Relaxed point defects in PAsB2 (Pmc21)

Each is one defect in a periodic cell, named by the atoms that it adds and removes. Nearby atoms may have rearranged, and its site needn't be the most stable one. Unless it was free, the lattice is the bulk crystal's, which may come from another functional.

One P vacancy (As16B32P15, charge -1, atomic moments summing to 1 μB), loosely relaxed in r2SCAN:
63
Lattice="-6.5501 5.6784 5.4342 -6.5501 5.6784 -5.4342 -6.5501 -5.6784 5.4342" pbc="T T T"
B -8.185 4.672 -3.362
P -9.82 3.767 -2.72
P -6.548 3.767 -2.721
As -8.174 6.647 -2.738
B -1.825 0.9 -0.713
B -11.371 0.985 -0.657
B -9.818 3.731 -0.738
B -6.548 3.728 -0.739
B -8.193 1.013 -0.641
B -4.928 1.012 -0.64
B -11.45 6.699 -0.635
B -8.192 6.691 -0.639
P -9.839 1.929 0.011
P -6.562 1.922 0.002
P -3.276 1.911 -0.004
As -11.46 4.712 -0.007
As -8.185 4.719 -0.004
P -9.828 7.605 -0.004
B -9.821 1.954 1.986
B -6.548 1.957 1.984
B -3.27 1.956 1.974
B -13.101 7.634 1.979
B -9.828 7.636 1.971
B -11.458 -1.006 2.082
B -8.189 -1.003 2.074
B -4.901 -1.002 2.07
B -13.073 1.943 2.127
B -14.729 4.661 2.075
B -11.461 4.67 2.074
B -8.186 4.672 2.073
P -9.821 -1.916 2.716
P -6.54 -1.895 2.715
As -11.452 0.961 2.728
As -8.185 0.964 2.724
As -4.904 0.967 2.718
P -13.092 3.755 2.717
P -9.824 3.763 2.718
P -6.55 3.767 2.718
As -14.739 6.638 2.715
As -11.463 6.642 2.716
As -8.198 6.639 2.726
B -6.519 -1.792 4.609
B -9.82 -1.959 4.698
B -16.382 3.739 4.696
B -13.099 3.738 4.706
B -9.829 3.699 4.698
B -6.554 3.728 4.698
B -11.457 0.993 4.815
B -8.19 0.998 4.806
As -11.46 -0.971 5.442
As -8.164 -1 5.429
P -13.102 1.916 5.44
P -9.83 1.901 5.443
P -6.548 1.914 5.432
As -18.032 4.745 5.44
As -14.744 4.725 5.434
As -11.455 4.719 5.431
As -8.198 4.713 5.428
B -13.107 1.963 7.423
B -9.827 1.956 7.418
B -11.464 -1.002 7.521
P -9.823 -1.912 8.149
As -11.473 0.976 8.178

One P vacancy (As16B32P15, charge -2, atomic moments summing to 0.5 μB), loosely relaxed in r2SCAN:
63
Lattice="-6.5501 5.6784 5.4342 -6.5501 5.6784 -5.4342 -6.5501 -5.6784 5.4342" pbc="T T T"
B -8.189 4.681 -3.356
P -9.825 3.77 -2.715
P -6.549 3.773 -2.721
As -8.152 6.667 -2.745
B -11.278 0.919 -0.694
B -1.837 0.91 -0.72
B -9.83 3.723 -0.73
B -6.546 3.731 -0.737
B -8.173 1.029 -0.626
B -4.923 1.016 -0.631
B -11.45 6.685 -0.626
B -8.191 6.678 -0.642
P -9.825 1.911 0.002
P -6.544 1.923 0.006
P -3.281 1.912 -0.001
As -11.488 4.687 -0.001
As -8.189 4.717 -0.004
P -13.097 7.592 0.001
P -9.816 7.59 -0.004
B -13.095 1.966 2.028
B -9.83 1.951 1.981
B -6.549 1.956 1.99
B -3.269 1.954 1.978
B -13.1 7.636 1.984
B -9.83 7.641 1.971
B -11.461 -0.994 2.08
B -8.192 -1.003 2.079
B -4.908 -1.005 2.08
B -14.729 4.669 2.084
B -11.471 4.665 2.079
B -8.189 4.668 2.076
P -9.826 -1.908 2.718
P -6.551 -1.901 2.739
As -11.494 0.988 2.697
As -8.194 0.965 2.73
As -4.905 0.966 2.726
P -13.101 3.731 2.713
P -16.372 3.765 2.719
P -9.83 3.762 2.717
P -6.549 3.77 2.721
As -14.738 6.644 2.725
As -11.461 6.64 2.72
As -8.196 6.644 2.719
B -6.558 -1.814 4.636
B -9.823 -1.954 4.702
B -16.373 3.715 4.702
B -13.104 3.745 4.697
B -9.829 3.714 4.701
B -6.546 3.73 4.704
B -11.454 1.002 4.8
B -8.198 1.011 4.81
As -11.459 -0.962 5.439
As -8.171 -0.983 5.436
P -13.1 1.916 5.437
P -9.829 1.915 5.441
As -18.007 4.728 5.435
As -14.742 4.73 5.439
As -11.462 4.722 5.439
As -8.189 4.722 5.432
B -13.099 1.963 7.421
B -9.827 1.959 7.414
B -11.461 -1.001 7.518
As -11.458 0.97 8.182

One As vacancy (As15B32P16, charge -3), relaxed in r2SCAN:
63
Lattice="-6.5501 5.6784 5.4342 -6.5501 5.6784 -5.4342 -6.5501 -5.6784 5.4342" pbc="T T T"
B -8.205 4.665 -3.345
P -6.558 3.75 -2.71
As -8.189 6.641 -2.708
B -9.943 3.644 -0.785
B -4.913 1.039 -0.654
B -6.594 3.732 -0.732
B -11.464 6.969 -0.713
B -11.464 0.956 -0.617
B -8.179 1.021 -0.628
B -1.648 1.021 -0.629
B -8.215 6.677 -0.615
P -13.072 1.912 -0.001
P -9.856 1.911 0
P -6.554 1.931 0.004
P -3.273 1.931 0.004
As -8.336 4.706 0.005
P -13.073 7.597 -0.009
P -9.854 7.596 -0.009
B -6.552 1.949 1.977
B -3.275 1.949 1.977
B -13.096 1.963 1.982
B -9.831 1.963 1.983
B -13.086 7.634 1.97
B -9.84 7.633 1.969
B -11.463 -1.018 2.095
B -8.172 -1.013 2.09
B -4.913 -1.005 2.063
B -14.705 4.658 2.085
B -8.222 4.656 2.084
B -11.463 4.667 2.179
P -9.819 -1.928 2.724
P -6.519 -1.939 2.724
P -3.308 -1.938 2.725
As -11.464 0.972 2.719
As -8.188 0.963 2.727
P -16.363 3.752 2.722
P -13.042 3.782 2.712
P -9.885 3.782 2.713
P -6.564 3.752 2.722
As -14.721 6.641 2.716
As -11.464 6.594 2.678
As -8.206 6.639 2.714
As -4.913 0.986 2.758
B -6.436 -2.034 4.648
B -9.78 -1.945 4.702
B -16.35 3.718 4.705
B -13.117 3.7 4.697
B -9.811 3.701 4.697
B -6.577 3.718 4.704
B -11.463 1.031 4.802
B -8.163 1.001 4.821
As -8.04 -0.969 5.441
As -11.462 -0.947 5.436
P -13.112 1.899 5.44
P -9.815 1.901 5.442
As -18.014 4.671 5.435
As -14.719 4.729 5.437
As -11.464 4.71 5.415
As -8.208 4.73 5.436
B -13.099 1.934 7.415
B -9.828 1.935 7.417
B -11.463 -1.028 7.524
As -11.463 0.94 8.162

One B vacancy (As16B31P16, charge -3), relaxed in r2SCAN:
63
Lattice="-6.5501 5.6784 5.4342 -6.5501 5.6784 -5.4342 -6.5501 -5.6784 5.4342" pbc="T T T"
B -8.206 4.665 -3.355
P -6.56 3.767 -2.726
As -8.199 6.625 -2.725
B -9.85 3.73 -0.759
B -4.914 1.032 -0.67
B -6.557 3.728 -0.747
B -11.464 6.659 -0.657
B -11.463 1.011 -0.631
B -8.188 1.008 -0.645
B -1.64 1.008 -0.644
B -8.196 6.678 -0.638
P -9.821 1.926 -0.001
P -6.544 1.915 -0.013
P -3.285 1.915 -0.012
As -8.201 4.703 0
P -13.089 7.586 -0.002
P -9.84 7.587 -0.001
As -11.464 4.699 0.11
B -13.128 1.965 1.99
B -9.799 1.965 1.99
B -6.55 1.956 1.971
B -3.279 1.957 1.972
B -13.079 7.648 1.986
B -9.85 7.648 1.987
B -11.464 -0.995 2.086
B -8.172 -1.015 2.08
B -4.914 -1.015 2.054
B -14.762 4.645 2.093
B -8.166 4.647 2.092
P -9.819 -1.912 2.709
P -6.545 -1.926 2.711
P -3.283 -1.925 2.711
As -8.181 0.947 2.709
As -11.464 0.991 2.704
As -4.914 0.957 2.711
P -13.14 3.769 2.718
P -9.789 3.77 2.717
P -6.539 3.766 2.708
As -14.727 6.637 2.702
As -11.466 6.565 2.679
As -8.201 6.638 2.703
B -9.82 -1.95 4.688
B -6.526 -1.949 4.676
B -16.379 3.721 4.691
B -13.129 3.707 4.675
B -9.799 3.707 4.675
B -6.549 3.72 4.691
B -11.464 1.014 4.791
B -8.183 0.998 4.797
P -6.557 -3.754 5.434
As -11.464 -0.964 5.428
As -8.175 -0.977 5.435
P -13.109 1.912 5.432
P -9.819 1.912 5.432
As -18.015 4.712 5.434
As -14.737 4.708 5.434
As -11.464 4.712 5.411
As -8.191 4.708 5.433
B -13.101 1.943 7.413
B -9.827 1.944 7.413
B -11.464 -1.022 7.516
P -9.84 -1.911 8.143
As -11.463 0.952 8.15

One B vacancy (As16B31P16, charge -1), relaxed in r2SCAN:
63
Lattice="-6.5501 5.6784 5.4342 -6.5501 5.6784 -5.4342 -6.5501 -5.6784 5.4342" pbc="T T T"
B -8.163 4.677 -3.35
P -6.548 3.729 -2.724
As -8.027 6.643 -2.683
B -11.482 1.012 -0.668
B -1.609 1.014 -0.656
B -9.835 3.731 -0.742
B -6.549 3.715 -0.743
B -8.197 1.017 -0.634
B -4.899 1.014 -0.634
B -11.455 6.681 -0.633
B -8.182 6.675 -0.629
P -13.082 1.924 0.009
P -9.846 1.92 -0.012
P -6.546 1.916 -0.001
P -3.242 1.92 -0.003
As -11.478 4.709 0.007
As -8.188 4.711 -0.004
P -9.815 7.595 -0.004
B -9.924 1.961 1.961
B -6.543 1.969 1.977
B -3.166 1.974 1.97
B -13.1 7.614 1.978
B -9.808 7.637 1.974
B -11.453 -1.038 2.085
B -8.194 -1.004 2.075
B -4.905 -0.994 2.074
B -14.73 4.706 2.096
B -11.499 4.665 2.088
B -8.201 4.657 2.074
P -9.813 -1.931 2.72
P -6.551 -1.905 2.713
P -3.28 -1.898 2.715
As -11.612 0.901 2.724
As -8.235 0.947 2.725
As -4.869 0.956 2.728
P -16.364 3.771 2.716
P -9.863 3.755 2.711
P -6.558 3.764 2.723
As -11.457 6.632 2.715
As -8.189 6.627 2.71
As -14.759 6.66 2.714
P -13.147 3.771 2.752
B -9.816 -1.952 4.697
B -6.552 -1.972 4.675
B -16.376 3.724 4.696
B -9.831 3.723 4.692
B -6.552 3.723 4.701
B -13.109 3.76 4.705
B -11.473 0.989 4.793
B -8.195 1.002 4.797
As -11.461 -0.969 5.432
As -8.174 -0.966 5.444
P -9.832 1.917 5.422
P -6.549 1.912 5.429
As -18.011 4.72 5.433
As -14.743 4.726 5.44
As -11.461 4.726 5.437
As -8.188 4.724 5.435
P -13.098 1.93 5.451
B -13.098 1.956 7.413
B -9.831 1.985 7.398
B -11.461 -1.015 7.505
As -11.455 0.96 8.14

One B vacancy (As16B31P16, charge -2, atomic moments summing to 0.6 μB), relaxed in r2SCAN:
63
Lattice="-6.5501 5.6784 5.4342 -6.5501 5.6784 -5.4342 -6.5501 -5.6784 5.4342" pbc="T T T"
B -8.195 4.66 -3.343
P -6.55 3.747 -2.727
As -8.064 6.632 -2.714
B -11.487 1.016 -0.661
B -1.615 1.015 -0.661
B -9.835 3.724 -0.739
B -6.55 3.718 -0.743
B -8.199 1.018 -0.635
B -4.902 1.017 -0.635
B -11.457 6.684 -0.634
B -8.19 6.674 -0.641
P -13.101 1.921 0.012
P -9.848 1.916 0
P -6.55 1.915 0.001
P -3.253 1.916 -0.001
As -11.478 4.709 0.007
As -8.191 4.711 -0.007
P -9.816 7.592 -0.005
B -9.892 1.953 1.98
B -6.55 1.955 1.982
B -3.208 1.953 1.98
B -13.1 7.622 1.984
B -9.811 7.646 1.972
B -11.455 -1.018 2.092
B -8.193 -0.998 2.078
B -4.908 -0.998 2.077
B -14.716 4.686 2.097
B -11.486 4.685 2.096
B -8.195 4.656 2.074
P -9.816 -1.919 2.714
P -6.551 -1.903 2.708
P -3.285 -1.918 2.714
As -11.585 0.953 2.722
As -8.218 0.963 2.721
As -4.882 0.963 2.721
P -16.355 3.761 2.71
P -13.102 3.77 2.746
P -9.847 3.761 2.71
P -6.551 3.76 2.718
As -8.194 6.631 2.707
As -14.753 6.651 2.714
As -11.448 6.65 2.714
B -9.816 -1.955 4.696
B -6.551 -1.973 4.673
B -16.373 3.724 4.694
B -9.827 3.724 4.693
B -6.55 3.723 4.701
B -13.101 3.76 4.701
B -11.46 0.995 4.794
B -8.194 1.005 4.8
As -11.459 -0.967 5.428
As -8.174 -0.97 5.441
P -13.101 1.924 5.444
P -9.834 1.914 5.43
P -6.551 1.912 5.432
As -18.011 4.72 5.436
As -14.74 4.725 5.437
As -11.461 4.724 5.437
As -8.189 4.72 5.437
B -13.101 1.952 7.411
B -9.84 1.967 7.407
B -11.456 -1.022 7.509
As -11.458 0.952 8.142

One interstitial P atom (As16B32P17, charge +1), loosely relaxed in r2SCAN:
65
Lattice="-6.5501 5.6784 5.4342 -6.5501 5.6784 -5.4342 -6.5501 -5.6784 5.4342" pbc="T T T"
B -8.179 4.685 -3.334
P -9.828 3.781 -2.709
P -6.541 3.773 -2.716
As -8.185 6.654 -2.701
B -11.631 0.936 -0.684
B -4.742 0.989 -0.659
B -6.504 3.714 -0.744
B -9.919 3.871 -0.746
B -7.837 0.85 -0.626
B -1.655 1.026 -0.64
B -8.176 6.7 -0.635
B -11.475 6.783 -0.635
P -6.277 1.89 -0.033
P -3.214 1.924 0.001
As -8.179 4.716 0.007
As -11.515 4.855 0.008
P -9.81 7.617 0.002
P -10.544 2.218 0.116
P -8.567 2.051 0.594
B -13.109 1.949 1.982
B -6.471 1.956 1.955
B -3.247 1.964 1.979
B -10.028 2.088 1.987
B -9.808 7.64 1.972
B -13.094 7.655 1.984
B -8.163 -1.073 2.071
B -11.443 -1.017 2.08
B -4.901 -1 2.086
B -14.724 4.678 2.091
B -11.471 4.721 2.091
B -8.179 4.682 2.086
P -9.814 -1.926 2.722
P -6.519 -1.93 2.726
As -8.112 0.874 2.696
As -4.864 0.971 2.732
P -16.358 3.77 2.718
P -13.084 3.763 2.714
P -6.541 3.766 2.718
As -11.438 6.673 2.712
As -8.177 6.656 2.718
As -11.503 0.928 2.759
P -9.838 3.842 2.767
As -14.705 6.646 2.759
B -9.808 -1.951 4.699
B -6.547 -1.939 4.705
B -16.348 3.739 4.691
B -13.04 3.678 4.693
B -9.802 3.737 4.734
B -6.557 3.748 4.701
B -11.442 0.997 4.828
B -8.185 1.031 4.822
P -6.627 -3.769 5.435
As -11.436 -0.965 5.441
As -8.184 -0.957 5.436
P -13.072 1.897 5.439
P -6.558 1.968 5.435
As -14.665 4.627 5.438
As -17.998 4.705 5.439
As -11.431 4.715 5.443
As -8.176 4.745 5.449
P -9.812 1.924 5.459
B -13.085 1.95 7.409
B -11.451 -1.017 7.517
B -9.811 1.956 7.471
As -11.47 0.953 8.14

One interstitial P atom (As16B32P17, charge +3), loosely relaxed in r2SCAN:
65
Lattice="-6.5501 5.6784 5.4342 -6.5501 5.6784 -5.4342 -6.5501 -5.6784 5.4342" pbc="T T T"
B -8.187 4.679 -3.356
P -6.553 3.77 -2.735
As -8.188 6.659 -2.732
B -9.849 3.736 -0.755
B -6.523 3.735 -0.756
B -11.517 0.981 -0.666
B -4.857 0.981 -0.668
B -8.188 6.767 -0.67
B -8.187 0.978 -0.641
B -1.637 1.014 -0.637
B -11.46 6.687 -0.635
P -9.89 1.884 -0.072
P -6.484 1.883 -0.073
As -8.186 4.796 -0.09
P -3.267 1.914 -0.012
As -11.482 4.716 -0.011
P -13.093 7.589 0.005
P -9.833 7.609 -0.007
P -8.187 2.798 1.392
B -8.188 -1.086 2.045
B -13.095 1.964 1.962
B -9.877 1.961 1.962
B -6.498 1.959 1.96
B -3.278 1.965 1.961
B -13.102 7.636 1.981
B -9.834 7.621 1.96
B -11.455 -1.021 2.072
B -4.92 -1.021 2.072
B -14.738 4.665 2.085
B -11.514 4.693 2.056
B -8.188 4.685 2.079
P -9.833 -1.94 2.717
P -6.542 -1.94 2.716
P -3.272 -1.907 2.7
As -11.507 0.932 2.736
As -4.867 0.932 2.734
P -16.363 3.765 2.712
P -13.113 3.763 2.712
As -14.737 6.641 2.703
As -11.465 6.649 2.702
As -8.187 6.681 2.728
As -8.186 0.817 2.809
P -9.936 3.814 2.776
P -6.441 3.813 2.776
B -9.819 -1.959 4.691
B -6.556 -1.959 4.69
B -16.383 3.727 4.686
B -13.091 3.726 4.686
B -9.823 3.722 4.734
B -6.553 3.722 4.733
B -11.463 1.009 4.801
B -8.188 1.004 4.859
P -6.559 -3.765 5.423
As -11.443 -0.961 5.425
As -8.187 -0.981 5.439
P -13.092 1.93 5.427
P -9.831 1.911 5.441
As -18.009 4.714 5.43
As -14.737 4.69 5.42
As -11.467 4.713 5.43
As -8.188 4.726 5.435
B -13.092 1.942 7.394
B -9.822 1.958 7.418
B -11.411 -0.986 7.492
As -11.46 0.971 8.139

One interstitial P atom (As16B32P17, charge -1), loosely relaxed in r2SCAN:
65
Lattice="-6.5501 5.6784 5.4342 -6.5501 5.6784 -5.4342 -6.5501 -5.6784 5.4342" pbc="T T T"
B -8.223 4.695 -3.372
P -6.555 3.827 -2.796
As -8.236 6.654 -2.708
B -6.397 3.971 -0.912
B -4.696 0.962 -0.778
B -1.583 1.043 -0.652
B -9.825 3.699 -0.729
B -8.441 0.864 -0.596
B -11.562 1.021 -0.629
B -11.491 6.663 -0.627
B -8.207 6.698 -0.634
P -5.619 2.418 -0.091
P -9.971 1.88 0.011
P -3.176 1.912 -0.022
As -11.463 4.696 -0.009
As -8.145 4.68 -0.012
P -9.865 7.572 -0.014
P -7.465 1.986 0.534
B -3.329 1.943 1.949
B -9.882 1.946 1.998
B -13.154 1.963 1.985
B -13.113 7.644 2.021
B -9.84 7.624 1.952
B -11.461 -0.979 2.056
B -8.232 -1.049 2.111
B -4.941 -1.015 2.082
B -11.487 4.646 2.061
B -14.768 4.666 2.121
B -8.199 4.661 2.079
B -6.749 1.849 2.26
P -9.859 -1.938 2.72
P -6.574 -1.923 2.726
P -3.296 -1.909 2.732
As -4.976 0.943 2.719
As -11.519 0.997 2.732
P -13.131 3.766 2.73
P -9.848 3.761 2.713
As -11.45 6.61 2.653
As -8.194 6.644 2.704
P -6.596 3.738 2.772
As -14.764 6.648 2.776
As -8.345 0.872 2.906
B -9.807 -1.929 4.701
B -6.554 -1.948 4.707
B -16.444 3.672 4.684
B -13.131 3.747 4.708
B -6.582 3.735 4.739
B -9.826 3.763 4.705
B -11.45 1.154 4.808
B -8.263 0.993 4.928
P -6.575 -3.752 5.439
As -11.397 -0.776 5.419
P -13.124 1.949 5.437
As -18.037 4.725 5.425
As -11.49 4.749 5.432
As -8.207 4.762 5.428
As -8.186 -0.969 5.487
P -6.587 1.908 5.465
P -9.833 1.991 5.488
As -14.814 4.636 5.455
B -13.119 1.962 7.41
B -11.505 -1.012 7.503
B -9.849 1.97 7.456
P -9.871 -1.93 8.139
As -11.5 0.97 8.171

One interstitial P atom (As16B32P17, charge -3), loosely relaxed in r2SCAN:
65
Lattice="-6.5501 5.6784 5.4342 -6.5501 5.6784 -5.4342 -6.5501 -5.6784 5.4342" pbc="T T T"
B -8.175 4.718 -3.407
P -6.552 3.829 -2.744
As -8.189 6.67 -2.747
B -9.814 3.791 -0.774
B -6.538 3.776 -0.772
B -11.454 1.023 -0.661
B -4.911 1.025 -0.663
B -8.177 6.697 -0.652
B -1.628 1.029 -0.638
B -8.185 1.062 -0.592
B -11.471 6.71 -0.65
P -9.858 1.99 -0.072
P -6.511 1.976 -0.059
P -13.08 1.907 0.005
P -3.283 1.895 0.005
As -11.48 4.739 -0.011
As -8.174 4.737 0.002
P -9.825 7.584 -0.01
B -9.981 2.259 1.812
B -6.433 2.172 1.85
B -13.088 1.97 1.983
B -3.31 1.95 1.991
B -9.853 7.556 1.962
B -13.12 7.707 1.98
B -8.136 -1.255 2.071
B -11.416 -0.994 2.081
B -4.928 -0.983 2.083
B -8.17 4.664 2.089
B -11.617 4.754 2.069
B -14.736 4.615 2.202
P -8.187 2.274 2.513
P -9.822 -2.033 2.701
P -6.499 -1.992 2.721
P -3.251 -1.838 2.694
As -11.397 1.021 2.695
As -4.985 1.005 2.707
P -16.368 3.759 2.746
P -13.107 3.759 2.745
P -6.356 3.913 2.671
P -10.009 3.955 2.682
As -8.174 6.629 2.708
As -14.74 6.662 2.736
As -11.518 6.676 2.693
As -8.662 0.313 3.19
B -9.848 3.734 4.649
B -6.501 3.727 4.639
B -9.803 -1.989 4.702
B -6.529 -1.984 4.709
B -16.376 3.727 4.717
B -13.082 3.726 4.715
B -11.424 1.04 4.781
B -8.157 0.873 5.036
As -11.413 -0.944 5.402
P -13.078 1.913 5.429
P -6.545 1.919 5.428
As -17.993 4.726 5.436
As -11.463 4.729 5.436
As -8.172 4.716 5.353
P -9.795 1.927 5.461
As -14.725 4.721 5.454
As -8.159 -1.078 5.588
B -13.062 1.91 7.408
B -9.806 2.033 7.433
B -11.307 -0.933 7.489
As -11.406 0.99 8.13

One interstitial P atom (As16B32P17, charge +2, atomic moments summing to 0.5 μB), loosely relaxed in r2SCAN:
65
Lattice="-6.5501 5.6784 5.4342 -6.5501 5.6784 -5.4342 -6.5501 -5.6784 5.4342" pbc="T T T"
B -8.187 4.675 -3.361
P -6.551 3.771 -2.733
As -8.187 6.654 -2.729
B -9.844 3.726 -0.753
B -6.53 3.726 -0.754
B -11.508 0.99 -0.675
B -4.866 0.99 -0.675
B -8.188 6.745 -0.663
B -8.187 0.981 -0.642
B -1.637 1.017 -0.643
B -11.459 6.682 -0.635
P -9.882 1.88 -0.062
P -6.491 1.88 -0.063
As -8.187 4.768 -0.072
P -3.266 1.911 -0.014
As -11.479 4.71 -0.011
P -13.093 7.59 -0.001
P -9.832 7.605 -0.011
P -8.187 2.812 1.582
B -9.901 1.961 1.94
B -6.472 1.96 1.938
B -8.187 -1.105 2.043
B -13.105 1.965 1.961
B -3.269 1.965 1.962
B -13.104 7.639 1.977
B -9.845 7.628 1.957
B -11.456 -1.013 2.067
B -4.919 -1.014 2.067
B -14.738 4.66 2.078
B -11.545 4.697 2.062
B -8.187 4.708 2.1
P -9.845 -1.941 2.711
P -6.53 -1.942 2.71
P -3.273 -1.909 2.702
As -11.509 0.94 2.735
As -4.865 0.939 2.734
P -16.346 3.763 2.711
P -13.129 3.763 2.71
As -14.737 6.636 2.705
As -11.468 6.649 2.697
As -8.188 6.698 2.718
As -8.187 0.794 2.803
P -9.964 3.848 2.769
P -6.413 3.848 2.769
B -9.821 -1.962 4.686
B -6.553 -1.963 4.685
B -16.379 3.723 4.683
B -13.095 3.723 4.682
B -9.832 3.722 4.721
B -6.543 3.723 4.721
B -11.465 1.004 4.801
B -8.187 0.996 4.847
P -6.558 -3.768 5.42
As -11.445 -0.967 5.424
As -8.187 -0.987 5.436
P -13.093 1.926 5.423
P -9.832 1.912 5.434
As -18.006 4.719 5.425
As -14.737 4.69 5.414
As -11.469 4.717 5.425
As -8.188 4.72 5.424
B -13.081 1.949 7.391
B -9.821 1.959 7.412
B -11.38 -0.982 7.496
As -11.458 0.971 8.131

One interstitial As atom (As17B32P16, charge +1), loosely relaxed in r2SCAN:
65
Lattice="-6.5501 5.6784 5.4342 -6.5501 5.6784 -5.4342 -6.5501 -5.6784 5.4342" pbc="T T T"
B -8.201 4.677 -3.345
P -6.555 3.77 -2.729
As -8.189 6.641 -2.703
B -6.466 3.844 -0.777
B -4.731 0.922 -0.702
B -11.637 0.972 -0.664
B -9.872 3.695 -0.743
B -8.532 0.841 -0.617
B -1.617 1.007 -0.646
B -11.481 6.657 -0.607
B -8.202 6.68 -0.638
P -10.105 1.863 -0.036
P -3.186 1.894 0.004
As -11.492 4.693 0.003
As -8.197 4.696 0.002
P -9.854 7.554 0.006
P -5.781 2.242 0.062
As -7.821 2.019 0.841
B -6.006 2.261 1.901
B -13.151 1.95 1.977
B -9.984 1.926 1.98
B -3.245 1.935 1.988
B -13.114 7.62 2.022
B -9.852 7.592 1.972
B -8.251 -1.139 2.075
B -11.484 -1.017 2.081
B -4.944 -1.027 2.073
B -11.477 4.639 2.08
B -14.745 4.67 2.099
B -8.187 4.661 2.081
P -9.881 -1.979 2.726
P -6.575 -1.942 2.721
P -3.287 -1.91 2.716
As -11.563 0.952 2.736
P -9.842 3.741 2.723
P -13.118 3.753 2.717
As -11.459 6.601 2.694
As -8.2 6.637 2.717
As -8.398 0.763 2.753
As -4.852 0.912 2.766
P -6.489 3.884 2.768
As -14.764 6.644 2.77
B -9.825 -1.956 4.709
B -6.57 -1.969 4.697
B -16.435 3.659 4.692
B -13.132 3.725 4.692
B -9.828 3.731 4.704
B -6.566 3.721 4.727
B -8.202 1.01 4.822
B -11.463 1.089 4.798
P -6.614 -3.773 5.434
As -8.189 -0.973 5.447
As -11.413 -0.835 5.44
P -13.122 1.925 5.438
P -6.566 1.904 5.442
P -9.824 1.952 5.444
As -14.819 4.611 5.442
As -18.044 4.698 5.441
As -11.486 4.695 5.437
As -8.2 4.727 5.439
B -13.118 1.948 7.406
B -9.824 1.979 7.422
B -11.419 -0.924 7.524
As -11.475 1.011 8.146
P -9.827 -1.922 8.15

One interstitial As atom (As17B32P16, charge +3), loosely relaxed in r2SCAN:
65
Lattice="-6.5501 5.6784 5.4342 -6.5501 5.6784 -5.4342 -6.5501 -5.6784 5.4342" pbc="T T T"
B -8.184 4.702 -3.269
P -9.835 3.797 -2.689
P -6.548 3.778 -2.683
As -8.202 6.671 -2.669
B -11.379 1.004 -0.655
B -1.722 1.004 -0.657
B -9.839 3.75 -0.714
B -6.549 3.74 -0.709
B -8.176 1.034 -0.627
B -4.92 1.033 -0.627
B -11.45 6.734 -0.632
B -8.19 6.7 -0.601
P -6.549 1.928 0.013
P -9.778 1.951 0.035
P -3.323 1.954 0.036
As -8.189 4.723 0.009
As -11.448 4.784 0.021
P -13.102 7.587 0.043
P -9.823 7.616 0.011
As -13.092 2.085 0.111
B -6.551 1.934 1.977
B -9.825 1.975 2.001
B -3.274 1.975 2.002
B -13.102 7.654 2.007
B -9.889 7.699 1.971
B -8.196 -0.971 2.089
B -4.905 -0.971 2.089
B -13.1 1.987 2.142
B -14.73 4.707 2.096
B -11.469 4.708 2.096
B -8.211 4.673 2.081
B -11.468 -0.974 2.156
As -8.254 6.692 2.636
P -9.819 -1.879 2.743
P -6.551 -1.854 2.711
As -8.192 0.985 2.736
As -4.91 0.986 2.734
P -6.547 3.743 2.678
P -16.353 3.787 2.72
P -9.847 3.786 2.72
As -14.73 6.672 2.736
As -11.473 6.674 2.736
As -11.448 0.992 2.765
P -13.099 3.821 2.763
P -6.587 5.71 4.223
B -9.811 -1.927 4.718
B -6.55 -1.783 4.659
B -16.309 3.722 4.681
B -9.894 3.719 4.68
B -6.543 3.717 4.707
B -13.101 3.764 4.731
B -11.459 1.022 4.832
B -8.201 1.054 4.803
As -11.462 -0.955 5.445
P -13.1 1.94 5.445
P -9.83 1.934 5.446
As -8.202 -0.897 5.456
As -17.887 4.666 5.531
As -8.32 4.651 5.543
As -14.725 4.751 5.453
As -11.477 4.752 5.453
B -13.098 2.007 7.426
B -9.769 2.015 7.409
B -11.438 -1.002 7.517
As -11.4 1.008 8.088

One interstitial As atom (As17B32P16, charge -1), loosely relaxed in r2SCAN:
65
Lattice="-6.5501 5.6784 5.4342 -6.5501 5.6784 -5.4342 -6.5501 -5.6784 5.4342" pbc="T T T"
B -8.239 4.701 -3.381
P -6.596 3.835 -2.794
As -8.184 6.68 -2.705
B -6.732 4.053 -0.925
B -8.501 0.907 -0.788
B -11.585 1.038 -0.658
B -9.895 3.746 -0.735
B -4.698 0.861 -0.596
B -1.581 1.018 -0.636
B -8.255 6.852 -0.632
B -11.438 6.661 -0.492
P -10 1.898 -0.027
P -3.164 1.88 0.003
As -7.531 2.424 -0.045
As -8.307 4.931 -0.023
P -13.113 7.583 0.039
As -11.519 4.702 0.053
P -9.875 7.667 0.057
P -5.588 2.005 0.574
B -9.824 1.937 1.947
B -3.271 1.947 1.99
B -13.098 1.961 1.983
B -13.139 7.643 2.032
B -9.853 7.648 2.024
B -4.917 -1.051 2.113
B -11.478 -0.983 2.056
B -8.209 -1.018 2.081
B -14.763 4.642 2.057
B -11.481 4.663 2.121
B -8.195 4.667 2.064
B -6.392 1.845 2.27
P -9.856 -1.908 2.729
P -6.576 -1.925 2.723
P -3.289 -1.94 2.72
As -8.174 0.939 2.722
As -11.468 0.974 2.726
P -9.829 3.746 2.7
P -13.119 3.764 2.727
As -14.807 6.603 2.653
As -8.199 6.648 2.733
P -6.553 3.741 2.777
As -11.486 6.647 2.78
As -4.803 0.863 2.922
B -9.869 -1.976 4.7
B -6.598 -1.952 4.703
B -13.119 3.747 4.704
B -9.807 3.674 4.682
B -6.568 3.732 4.743
B -16.436 3.75 4.7
B -11.488 1.024 4.799
B -8.209 0.982 4.811
P -6.581 -3.753 5.437
As -11.542 -0.984 5.421
As -8.235 -0.984 5.423
P -9.834 1.898 5.419
P -13.125 1.951 5.434
As -14.771 4.724 5.429
As -8.214 4.725 5.423
As -18.045 4.761 5.424
As -11.438 4.638 5.457
B -9.861 1.945 7.385
B -13.133 1.962 7.406
B -11.503 -1.013 7.51
P -9.857 -1.919 8.142
As -11.51 0.967 8.136
